Relaxed surfaces of Cu2ZnSiSe2S2 (C2)

Miller indices refer to the conventional cell with roughly a = 11.9 Å, b = 5.5 Å, c = 5.5 Å, beta = 116.8°. A slab's termination, or an adsorbate's site, needn't be the most stable one. Unless it was free, the lattice is the bulk crystal's, which may come from another functional.

A (100) slab with CO added as an adsorbate (1 C, 8 Cu, 1 O, 8 S, 8 Se, 4 Si and 4 Zn atoms), relaxed in RPBE with the first 18 atoms held:
34
Lattice="5.482 5.4947 0 -5.482 5.4947 0 0 0 25.1636" pbc="T T F"
Cu 0.04 2.736 6.879
Cu 0.04 8.231 6.879
Se -1.397 4.466 7.087
Se 4.085 4.466 7.087
S -4.052 6.647 7.255
S 1.43 6.647 7.255
Zn -2.768 2.829 8.522
Zn 2.714 2.829 8.522
Si 0.067 0.072 8.582
Si 0.067 5.567 8.582
S -4.226 4.264 9.898
S 1.256 4.264 9.898
Se -1.275 1.375 9.99
Se -1.275 6.87 9.99
Cu -2.773 5.408 11.294
Cu 2.709 5.408 11.294
Cu -0.032 3.014 11.37
Cu -0.032 8.509 11.37
Se 1.446 1.54 12.657
Se 1.481 7.076 12.696
S 3.988 4.135 12.78
S -1.465 4.178 12.752
Zn -0.043 0.108 14.13
Si 2.795 2.81 14.073
Si -2.662 2.916 14.084
Zn -0.025 5.594 14.122
S -1.322 1.8 15.409
S -1.398 7.139 15.372
Se 1.358 3.949 15.568
Se 1.41 9.574 15.554
Cu 2.782 5.694 15.754
Cu -2.889 5.906 16.587
C -3.262 6.27 18.353
O -3.507 6.465 19.458

A (100) slab (8 Cu, 8 S, 8 Se, 4 Si and 4 Zn atoms), relaxed in RPBE with the first 18 atoms held:
32
Lattice="5.482 5.4947 0 -5.482 5.4947 0 0 0 25.1636" pbc="T T F"
Cu 0.04 2.736 6.879
Cu 0.04 8.231 6.879
Se -1.397 4.466 7.087
Se 4.085 4.466 7.087
S -4.052 6.647 7.255
S 1.43 6.647 7.255
Zn -2.768 2.829 8.522
Zn 2.714 2.829 8.522
Si 0.067 0.072 8.582
Si 0.067 5.567 8.582
S -4.226 4.264 9.898
S 1.256 4.264 9.898
Se -1.275 1.375 9.99
Se -1.275 6.87 9.99
Cu -2.773 5.408 11.294
Cu 2.709 5.408 11.294
Cu -0.032 3.014 11.37
Cu -0.032 8.509 11.37
Se 1.469 1.557 12.674
Se 1.467 7.05 12.675
S -1.485 4.161 12.768
S 3.999 4.162 12.766
Zn -0.026 0.106 14.144
Si -2.676 2.861 14.082
Si 2.807 2.864 14.081
Zn -0.03 5.6 14.146
S -1.312 1.782 15.408
S -1.31 7.279 15.408
Se 1.343 3.963 15.579
Se 1.346 9.461 15.579
Cu -2.692 5.691 15.788
Cu 2.779 5.695 15.786
